Relaxed crystal structures

RbPO3 (Immm), relaxed in r2SCAN:
{"group": "Immm", "cell": {"a": 5.986, "b": 7.665, "c": 8.195}, "sites": [["Rb", "4h", 0, 0.2525, 0.5], ["P", "4i", 0, 0, 0.1463], ["O", "4g", 0, 0.1484, 0], ["O", "8m", 0.2148, 0, 0.2366]]}

RbPO3 (Cmcm), relaxed in r2SCAN:
{"group": "Cmcm", "cell": {"a": 6.025, "b": 20.884, "c": 5.036}, "sites": [["Rb", "4c", 0, 0.4005, 0.25], ["Rb", "4c", 0, 0.7704, 0.25], ["P", "4a", 0, 0, 0], ["P", "4c", 0, 0.1297, 0.25], ["O", "8g", 0.1867, -0.001, 0.25], ["O", "8f", 0, 0.0847, 0.0019], ["O", "8g", 0.2082, 0.1707, 0.25]]}

RbPO3 (R3m), relaxed in r2SCAN:
{"group": "R3m", "cell": {"a": 6.012, "c": 8.846}, "sites": [["Rb", "3a", 0, 0, 0], ["P", "3a", 0, 0, 0.4383], ["O", "9b", 0.1423, -0.1423, 0.4326]]}

RbPO3 (P21/c), relaxed in r2SCAN:
{"group": "P2_1/c", "cell": {"a": 6.488, "b": 4.234, "c": 13.146, "beta": 113.25}, "sites": [["Rb", "4e", 0.186, 0.1394, 0.4084], ["P", "4e", 0.3606, 0.5068, 0.679], ["O", "4e", 0.1516, 0.1435, 0.1768], ["O", "4e", 0.3644, 0.6595, 0.578], ["O", "4e", 0.435, 0.745, 0.2811]]}

RbPO3 (Cmcm), relaxed in r2SCAN:
{"group": "Cmcm", "cell": {"a": 6.246, "b": 11.141, "c": 4.721}, "sites": [["Rb", "4c", 0, 0.6752, 0.25], ["P", "4c", 0, 0.0451, 0.25], ["O", "4c", 0, 0.1804, 0.25], ["O", "8e", 0.175, 0, 0]]}

RbPO3 (C2/c), relaxed in r2SCAN:
{"group": "C2/c", "cell": {"a": 6.237, "b": 11.028, "c": 4.729, "beta": 88.65}, "sites": [["Rb", "4e", 0, 0.6777, 0.25], ["P", "4e", 0, 0.0456, 0.25], ["O", "4e", 0, 0.1819, 0.25], ["O", "8f", -0.1678, 0.0261, -0.0545]]}

RbPO3 (P212121), relaxed in r2SCAN:
{"group": "P2_12_12_1", "cell": {"a": 4.227, "b": 6.434, "c": 12.189}, "sites": [["Rb", "4a", 0.1398, 0.1898, 0.3403], ["P", "4a", 0.003, 0.3362, 0.9305], ["O", "4a", 0.1476, 0.045, 0.5692], ["O", "4a", 0.1551, 0.2548, 0.8292], ["O", "4a", 0.2478, 0.6603, 0.5316]]}

RbPO3 (R3m), no spin, relaxed in r2SCAN:
{"group": "R3m", "cell": {"a": 6.015, "c": 8.838}, "sites": [["Rb", "3a", 0, 0, 0], ["P", "3a", 0, 0, 0.4382], ["O", "9b", 0.1422, 0.8578, 0.4325]]}

RbPO3 (P1), relaxed in r2SCAN:
{"group": "P1", "cell": {"a": 6.374, "b": 4.269, "c": 13.318, "alpha": 86.58, "beta": 109.39, "gamma": 90.61}, "sites": [["Rb", "1a", 0.3835, 0.932, -0.1428], ["Rb", "1a", -0.2868, 0.4082, 0.166], ["Rb", "1a", -0.2404, 0.2629, -0.3236], ["Rb", "1a", 0.3536, -0.0086, 0.3775], ["P", "1a", -0.0872, 0.5736, -0.063], ["P", "1a", 0.1726, 1.0574, 0.0735], ["P", "1a", 0.214, 0.6195, -0.4031], ["P", "1a", -0.1162, 0.6466, -0.5588], ["O", "1a", -0.074, 0.7415, -0.1619], ["O", "1a", 0.1449, 0.1955, 0.168], ["O", "1a", -0.2979, 0.4206, -0.0628], ["O", "1a", 0.389, 0.9165, 0.079], ["O", "1a", -0.0258, 0.8076, 0.0335], ["O", "1a", 0.1151, 0.3204, -0.0257], ["O", "1a", 0.221, 0.4124, -0.3085], ["O", "1a", 0.4136, 0.8068, -0.3998], ["O", "1a", 0.1199, 0.4442, -0.5169], ["O", "1a", -0.1269, 0.8502, -0.6548], ["O", "1a", -0.0202, 0.8249, -0.4458], ["O", "1a", -0.3141, 0.4588, -0.5592]]}
